Relaxed structures from a DFT study of TaI adsorbed on Al-terminated Al3Ta(110)

They can include metastable forms and reference structures, such as a clean host or a free molecule. Learned potentials proposed many of the starting structures, and made any amorphous part.

A slab (Al66ITa19), relaxed in rev-vdW-DF2 with the first 48 atoms held:
86
Lattice="10.8783 0 0 -2.7196 12.8247 0 0 0 25" pbc="T T F"
Al 1.36 2.138 6
Al 4.079 2.138 6
Al 6.799 2.138 6
Al 9.518 2.138 6
Al -1.36 6.412 6
Al 1.36 6.412 6
Al 4.079 6.412 6
Al 6.799 6.412 6
Al -1.36 10.687 6
Al 1.36 10.687 6
Al 4.079 10.687 6
Al 6.799 10.687 6
Al 0 0 7.36
Ta 2.72 0 7.36
Al 5.439 0 7.36
Ta 8.159 0 7.36
Ta 0 4.275 7.36
Al 2.72 4.275 7.36
Ta 5.439 4.275 7.36
Al 8.159 4.275 7.36
Al 0 8.55 7.36
Ta 2.72 8.55 7.36
Al 5.439 8.55 7.36
Ta 8.159 8.55 7.36
Al 1.36 2.138 8.72
Al 4.079 2.138 8.72
Al 6.799 2.138 8.72
Al 9.518 2.138 8.72
Al -1.36 6.412 8.72
Al 1.36 6.412 8.72
Al 4.079 6.412 8.72
Al 6.799 6.412 8.72
Al -1.36 10.687 8.72
Al 1.36 10.687 8.72
Al 4.079 10.687 8.72
Al 6.799 10.687 8.72
Ta 0 0 10.079
Al 2.72 0 10.079
Ta 5.439 0 10.079
Al 8.159 0 10.079
Al 0 4.275 10.079
Ta 2.72 4.275 10.079
Al 5.439 4.275 10.079
Ta 8.159 4.275 10.079
Ta 0 8.55 10.079
Al 2.72 8.55 10.079
Ta 5.439 8.55 10.079
Al 8.159 8.55 10.079
Al 4.081 2.133 11.407
Al 6.798 2.132 11.407
Al 1.37 2.151 11.448
Al -1.359 6.412 11.418
Al 1.356 6.409 11.415
Al 4.08 6.412 11.41
Al 6.804 6.416 11.415
Al 1.362 10.692 11.407
Al 4.079 10.692 11.407
Al 6.791 10.674 11.448
Al 9.51 2.152 11.451
Al -1.349 10.673 11.45
Al 0.003 0 12.709
Ta 2.735 0.001 12.781
Ta 8.148 -0.001 12.781
Ta 0.002 4.282 12.797
Ta 5.439 4.281 12.793
Ta 2.722 8.544 12.793
Ta 8.16 8.542 12.797
Al 5.442 0 13.024
Al 8.168 4.249 13.02
Al 2.713 4.251 13.022
Al -0.006 8.575 13.02
Al 5.449 8.574 13.021
Al 4.094 2.133 14.039
Al 6.791 2.131 14.039
Al 1.36 6.41 14.049
Al 4.081 6.413 14.044
Al 6.803 6.415 14.049
Al 1.373 10.694 14.039
Al 4.069 10.693 14.039
Al -1.358 6.412 14.053
Al 1.339 2.08 14.171
Al 9.542 2.079 14.175
Al -1.378 10.744 14.174
Al 6.825 10.745 14.171
Ta -2.714 12.823 15.327
I -2.709 12.809 17.962

A slab (Al66ITa19), relaxed in rev-vdW-DF2 with the first 48 atoms held:
86
Lattice="10.8783 0 0 -2.7196 12.8247 0 0 0 25" pbc="T T F"
Al 1.36 2.138 6
Al 4.079 2.138 6
Al 6.799 2.138 6
Al 9.518 2.138 6
Al -1.36 6.412 6
Al 1.36 6.412 6
Al 4.079 6.412 6
Al 6.799 6.412 6
Al -1.36 10.687 6
Al 1.36 10.687 6
Al 4.079 10.687 6
Al 6.799 10.687 6
Al 0 0 7.36
Ta 2.72 0 7.36
Al 5.439 0 7.36
Ta 8.159 0 7.36
Ta 0 4.275 7.36
Al 2.72 4.275 7.36
Ta 5.439 4.275 7.36
Al 8.159 4.275 7.36
Al 0 8.55 7.36
Ta 2.72 8.55 7.36
Al 5.439 8.55 7.36
Ta 8.159 8.55 7.36
Al 1.36 2.138 8.72
Al 4.079 2.138 8.72
Al 6.799 2.138 8.72
Al 9.518 2.138 8.72
Al -1.36 6.412 8.72
Al 1.36 6.412 8.72
Al 4.079 6.412 8.72
Al 6.799 6.412 8.72
Al -1.36 10.687 8.72
Al 1.36 10.687 8.72
Al 4.079 10.687 8.72
Al 6.799 10.687 8.72
Ta 0 0 10.079
Al 2.72 0 10.079
Ta 5.439 0 10.079
Al 8.159 0 10.079
Al 0 4.275 10.079
Ta 2.72 4.275 10.079
Al 5.439 4.275 10.079
Ta 8.159 4.275 10.079
Ta 0 8.55 10.079
Al 2.72 8.55 10.079
Ta 5.439 8.55 10.079
Al 8.159 8.55 10.079
Al 1.363 2.144 11.41
Al 6.803 2.128 11.425
Al 9.523 2.132 11.413
Al -1.355 6.418 11.411
Al 1.364 6.407 11.412
Al 6.803 6.42 11.425
Al -1.373 10.686 11.414
Al 1.348 10.693 11.412
Al 4.071 10.687 11.414
Al 6.79 10.684 11.415
Al 4.076 2.133 11.465
Al 4.077 6.417 11.465
Ta 5.482 4.274 12.672
Ta 2.685 0.008 12.785
Ta 8.136 0.004 12.802
Ta 0.003 4.275 12.786
Ta 8.136 8.536 12.799
Ta 2.687 8.552 12.788
Al 8.176 4.271 12.936
Al 5.414 0.006 12.988
Al 5.414 8.545 12.988
Al -0.029 8.559 12.998
Al 8.131 12.816 12.999
Al 2.756 4.278 13.083
Al 1.306 2.121 14.056
Al 9.489 2.14 14.061
Al 6.732 2.154 14.12
Al 1.306 6.431 14.058
Al 6.73 6.394 14.117
Al 9.491 6.407 14.059
Al -1.385 10.689 14.053
Al 1.327 10.691 14.056
Al 4.049 10.687 14.06
Al 6.775 10.684 14.061
Al 4.006 2.012 14.285
Al 4.002 6.545 14.29
Ta 5.129 4.279 15.233
I 7.127 4.266 17.078

A slab (Al66ITa19), relaxed in rev-vdW-DF2 with the first 48 atoms held:
86
Lattice="10.8783 0 0 -2.7196 12.8247 0 0 0 25" pbc="T T F"
Al 1.36 2.138 6
Al 4.079 2.138 6
Al 6.799 2.138 6
Al 9.518 2.138 6
Al -1.36 6.412 6
Al 1.36 6.412 6
Al 4.079 6.412 6
Al 6.799 6.412 6
Al -1.36 10.687 6
Al 1.36 10.687 6
Al 4.079 10.687 6
Al 6.799 10.687 6
Al 0 0 7.36
Ta 2.72 0 7.36
Al 5.439 0 7.36
Ta 8.159 0 7.36
Ta 0 4.275 7.36
Al 2.72 4.275 7.36
Ta 5.439 4.275 7.36
Al 8.159 4.275 7.36
Al 0 8.55 7.36
Ta 2.72 8.55 7.36
Al 5.439 8.55 7.36
Ta 8.159 8.55 7.36
Al 1.36 2.138 8.72
Al 4.079 2.138 8.72
Al 6.799 2.138 8.72
Al 9.518 2.138 8.72
Al -1.36 6.412 8.72
Al 1.36 6.412 8.72
Al 4.079 6.412 8.72
Al 6.799 6.412 8.72
Al -1.36 10.687 8.72
Al 1.36 10.687 8.72
Al 4.079 10.687 8.72
Al 6.799 10.687 8.72
Ta 0 0 10.079
Al 2.72 0 10.079
Ta 5.439 0 10.079
Al 8.159 0 10.079
Al 0 4.275 10.079
Ta 2.72 4.275 10.079
Al 5.439 4.275 10.079
Ta 8.159 4.275 10.079
Ta 0 8.55 10.079
Al 2.72 8.55 10.079
Ta 5.439 8.55 10.079
Al 8.159 8.55 10.079
Al 4.075 2.143 11.412
Al 6.794 2.132 11.411
Al 9.514 2.13 11.424
Al 4.075 6.406 11.41
Al 6.794 6.418 11.413
Al 9.513 6.421 11.425
Al -1.352 10.688 11.414
Al 1.371 10.681 11.412
Al 4.092 10.689 11.414
Al 6.808 10.69 11.415
Al 1.361 2.132 11.465
Al 1.362 6.417 11.465
Ta -0.044 4.275 12.672
Ta 8.18 0.014 12.8
Ta 5.435 4.275 12.787
Ta 2.752 8.542 12.785
Ta 8.18 8.546 12.802
Ta 0.031 12.822 12.788
Al 8.14 4.279 12.937
Al 0.023 0.005 12.988
Al 0.024 8.544 12.988
Al 5.465 8.559 12.999
Al 2.747 12.816 12.998
Al 2.682 4.272 13.083
Al 4.132 2.118 14.058
Al 6.825 2.143 14.058
Al 9.586 2.157 14.117
Al -1.293 6.395 14.12
Al 4.132 6.429 14.056
Al 6.828 6.41 14.06
Al -1.33 10.688 14.06
Al 1.391 10.684 14.056
Al 4.103 10.686 14.053
Al 6.821 10.69 14.061
Al 1.435 2.004 14.289
Al 1.432 6.54 14.285
Ta 0.313 4.271 15.234
I 9.194 4.264 17.08

A slab (Al66ITa19), relaxed in rev-vdW-DF2 with the first 48 atoms held:
86
Lattice="10.8783 0 0 -2.7196 12.8247 0 0 0 25" pbc="T T F"
Al 1.36 2.138 6
Al 4.079 2.138 6
Al 6.799 2.138 6
Al 9.518 2.138 6
Al -1.36 6.412 6
Al 1.36 6.412 6
Al 4.079 6.412 6
Al 6.799 6.412 6
Al -1.36 10.687 6
Al 1.36 10.687 6
Al 4.079 10.687 6
Al 6.799 10.687 6
Al 0 0 7.36
Ta 2.72 0 7.36
Al 5.439 0 7.36
Ta 8.159 0 7.36
Ta 0 4.275 7.36
Al 2.72 4.275 7.36
Ta 5.439 4.275 7.36
Al 8.159 4.275 7.36
Al 0 8.55 7.36
Ta 2.72 8.55 7.36
Al 5.439 8.55 7.36
Ta 8.159 8.55 7.36
Al 1.36 2.138 8.72
Al 4.079 2.138 8.72
Al 6.799 2.138 8.72
Al 9.518 2.138 8.72
Al -1.36 6.412 8.72
Al 1.36 6.412 8.72
Al 4.079 6.412 8.72
Al 6.799 6.412 8.72
Al -1.36 10.687 8.72
Al 1.36 10.687 8.72
Al 4.079 10.687 8.72
Al 6.799 10.687 8.72
Ta 0 0 10.079
Al 2.72 0 10.079
Ta 5.439 0 10.079
Al 8.159 0 10.079
Al 0 4.275 10.079
Ta 2.72 4.275 10.079
Al 5.439 4.275 10.079
Ta 8.159 4.275 10.079
Ta 0 8.55 10.079
Al 2.72 8.55 10.079
Ta 5.439 8.55 10.079
Al 8.159 8.55 10.079
Al 1.369 2.14 11.415
Al 4.087 2.138 11.414
Al 6.81 2.131 11.412
Al 9.531 2.139 11.414
Al 1.355 6.405 11.425
Al 6.795 6.418 11.412
Al 9.513 6.407 11.411
Al -1.365 10.693 11.413
Al 1.355 10.696 11.425
Al 6.795 10.681 11.41
Al 4.081 6.407 11.465
Al 4.081 10.692 11.465
Ta 2.676 8.55 12.672
Ta 0.021 4.289 12.8
Ta 5.47 4.273 12.788
Ta 8.154 8.55 12.787
Ta 0.021 12.821 12.803
Ta 5.472 12.816 12.785
Al -0.019 8.554 12.937
Al 0.026 0.009 12.999
Al 2.743 4.28 12.988
Al 8.186 4.266 12.998
Al 2.744 12.818 12.988
Al 5.401 8.546 13.083
Al 1.382 2.141 14.061
Al 4.109 2.139 14.06
Al 6.83 2.134 14.056
Al 9.542 2.135 14.053
Al -1.334 6.418 14.058
Al 1.427 6.432 14.117
Al 6.851 6.393 14.058
Al -1.331 10.685 14.06
Al 1.426 10.67 14.12
Al 6.851 10.704 14.056
Al 4.154 6.279 14.29
Al 4.151 10.813 14.286
Ta 3.028 8.546 15.234
I 1.029 8.553 17.078
